Relaxed surfaces of ZnMn2Fe3 (P4/mmm)

Miller indices refer to the conventional cell with roughly a = 2.9 Å, c = 8.8 Å. A slab's termination, or an adsorbate's site, needn't be the most stable one. Unless it was free, the lattice is the bulk crystal's, which may come from another functional.

A (001) slab (6 Fe, 4 Mn and 2 Zn atoms, net moment 1 μB), relaxed in RPBE with the first 6 atoms held:
12
Lattice="2.962 0 0 0 2.962 0 0 0 30.4914" pbc="T T F"
Zn 0 0 5.885
Mn 1.481 1.481 7.465
Fe 0 0 8.962
Fe 1.481 1.481 10.343
Fe 0 0 11.737
Mn 1.481 1.481 13.195
Zn 0 0 14.791
Mn 1.481 1.481 16.391
Fe 0 0 17.859
Fe 1.481 1.481 19.244
Fe 0 0 20.624
Mn 1.481 1.481 22.165

A (001) slab with H added as an adsorbate (30 Fe, 1 H, 20 Mn and 10 Zn atoms, net moment 4.6 μB), relaxed in RPBE with the first 30 atoms held:
61
Lattice="2.962 5.9241 0 -5.9241 2.962 0 0 0 30.4914" pbc="T T F"
Zn 0 0 5.885
Zn -2.962 2.962 5.885
Zn 0 2.962 5.885
Zn -2.962 5.924 5.885
Zn 0 5.924 5.885
Mn -1.481 1.481 7.465
Mn -4.443 4.443 7.465
Mn -1.481 4.443 7.465
Mn 1.481 4.443 7.465
Mn -1.481 7.405 7.465
Fe 0 0 8.962
Fe -2.962 2.962 8.962
Fe 0 2.962 8.962
Fe -2.962 5.924 8.962
Fe 0 5.924 8.962
Fe -1.481 1.481 10.343
Fe -4.443 4.443 10.343
Fe -1.481 4.443 10.343
Fe 1.481 4.443 10.343
Fe -1.481 7.405 10.343
Fe 0 0 11.737
Fe -2.962 2.962 11.737
Fe 0 2.962 11.737
Fe -2.962 5.924 11.737
Fe 0 5.924 11.737
Mn -1.481 1.481 13.195
Mn -4.443 4.443 13.195
Mn -1.481 4.443 13.195
Mn 1.481 4.443 13.195
Mn -1.481 7.405 13.195
Zn 0 0 14.798
Zn -2.962 2.961 14.797
Zn 0.001 2.962 14.797
Zn -2.963 5.924 14.797
Zn 0 5.925 14.797
Mn -1.48 1.481 16.402
Mn -4.443 4.442 16.402
Mn -1.481 4.443 16.399
Mn 1.481 4.444 16.402
Mn -1.482 7.405 16.402
Fe 0 0 17.862
Fe -2.961 2.959 17.875
Fe 0.003 2.963 17.875
Fe -2.965 5.923 17.875
Fe -0.001 5.927 17.875
Fe -1.481 4.443 19.245
Fe -1.468 1.469 19.259
Fe -4.455 4.43 19.259
Fe 1.493 4.456 19.259
Fe -1.494 7.417 19.259
Fe -2.94 2.965 20.637
Fe -0.003 2.984 20.637
Fe -2.959 5.902 20.637
Fe -0.022 5.921 20.637
Fe 0 0 20.695
Mn -1.499 1.496 22.168
Mn -1.481 4.443 22.198
Mn 1.466 4.425 22.168
Mn -4.428 4.461 22.168
Mn -1.463 7.39 22.168
H 0 0 22.437

A (001) slab with N added as an adsorbate (30 Fe, 20 Mn, 1 N and 10 Zn atoms, net moment 2.2 μB), relaxed in RPBE with the first 30 atoms held:
61
Lattice="2.962 5.9241 0 -5.9241 2.962 0 0 0 30.4914" pbc="T T F"
Zn 0 0 5.885
Zn -2.962 2.962 5.885
Zn 0 2.962 5.885
Zn -2.962 5.924 5.885
Zn 0 5.924 5.885
Mn -1.481 1.481 7.465
Mn -4.443 4.443 7.465
Mn -1.481 4.443 7.465
Mn 1.481 4.443 7.465
Mn -1.481 7.405 7.465
Fe 0 0 8.962
Fe -2.962 2.962 8.962
Fe 0 2.962 8.962
Fe -2.962 5.924 8.962
Fe 0 5.924 8.962
Fe -1.481 1.481 10.343
Fe -4.443 4.443 10.343
Fe -1.481 4.443 10.343
Fe 1.481 4.443 10.343
Fe -1.481 7.405 10.343
Fe 0 0 11.737
Fe -2.962 2.962 11.737
Fe 0 2.962 11.737
Fe -2.962 5.924 11.737
Fe 0 5.924 11.737
Mn -1.481 1.481 13.195
Mn -4.443 4.443 13.195
Mn -1.481 4.443 13.195
Mn 1.481 4.443 13.195
Mn -1.481 7.405 13.195
Zn 0 0 14.797
Zn -2.962 2.962 14.796
Zn 0 2.962 14.796
Zn -2.962 5.924 14.796
Zn 0 5.924 14.796
Mn -1.481 1.483 16.399
Mn -4.441 4.443 16.399
Mn -1.481 4.443 16.403
Mn 1.479 4.442 16.399
Mn -1.48 7.403 16.399
Fe 0 -0.001 17.84
Fe -2.96 2.959 17.869
Fe 0.003 2.964 17.868
Fe -2.965 5.922 17.868
Fe -0.002 5.927 17.868
Fe -1.471 1.478 19.248
Fe -4.447 4.434 19.248
Fe 1.484 4.453 19.248
Fe -1.49 7.409 19.247
Fe -1.481 4.443 19.258
Fe 0 0 20.523
Fe -2.909 2.936 20.652
Fe 0.025 3.014 20.653
Fe -2.987 5.871 20.652
Fe -0.052 5.949 20.652
Mn -1.413 1.407 22.16
Mn -4.516 4.374 22.16
Mn -1.48 4.444 22.228
Mn 1.555 4.512 22.16
Mn -1.55 7.478 22.159
N -2.961 8.883 22.459

A (001) slab (30 Fe, 20 Mn and 10 Zn atoms, net moment 4.9 μB), relaxed in RPBE with the first 30 atoms held:
60
Lattice="2.962 5.9241 0 -5.9241 2.962 0 0 0 30.4914" pbc="T T F"
Zn 0 0 5.885
Zn -2.962 2.962 5.885
Zn 0 2.962 5.885
Zn -2.962 5.924 5.885
Zn 0 5.924 5.885
Mn -1.481 1.481 7.465
Mn -4.443 4.443 7.465
Mn -1.481 4.443 7.465
Mn 1.481 4.443 7.465
Mn -1.481 7.405 7.465
Fe 0 0 8.962
Fe -2.962 2.962 8.962
Fe 0 2.962 8.962
Fe -2.962 5.924 8.962
Fe 0 5.924 8.962
Fe -1.481 1.481 10.343
Fe -4.443 4.443 10.343
Fe -1.481 4.443 10.343
Fe 1.481 4.443 10.343
Fe -1.481 7.405 10.343
Fe 0 0 11.737
Fe -2.962 2.962 11.737
Fe 0 2.962 11.737
Fe -2.962 5.924 11.737
Fe 0 5.924 11.737
Mn -1.481 1.481 13.195
Mn -4.443 4.443 13.195
Mn -1.481 4.443 13.195
Mn 1.481 4.443 13.195
Mn -1.481 7.405 13.195
Zn 0 0 14.794
Zn -2.962 2.962 14.794
Zn 0 2.962 14.794
Zn -2.962 5.924 14.794
Zn 0 5.924 14.794
Mn -1.481 1.481 16.396
Mn -4.443 4.443 16.396
Mn -1.481 4.443 16.397
Mn 1.481 4.443 16.396
Mn -1.481 7.405 16.396
Fe 0 -0.001 17.866
Fe -2.962 2.961 17.866
Fe 0.001 2.963 17.866
Fe -2.963 5.924 17.866
Fe 0 5.925 17.866
Fe -1.479 1.481 19.252
Fe -4.443 4.442 19.252
Fe -1.481 4.443 19.252
Fe 1.481 4.444 19.252
Fe -1.482 7.405 19.252
Fe 0 0 20.631
Fe -2.961 2.962 20.632
Fe 0 2.962 20.632
Fe -2.962 5.923 20.631
Fe 0 5.924 20.632
Mn -1.481 1.481 22.17
Mn -4.443 4.442 22.17
Mn -1.48 4.444 22.17
Mn 1.481 4.443 22.17
Mn -1.482 7.405 22.17
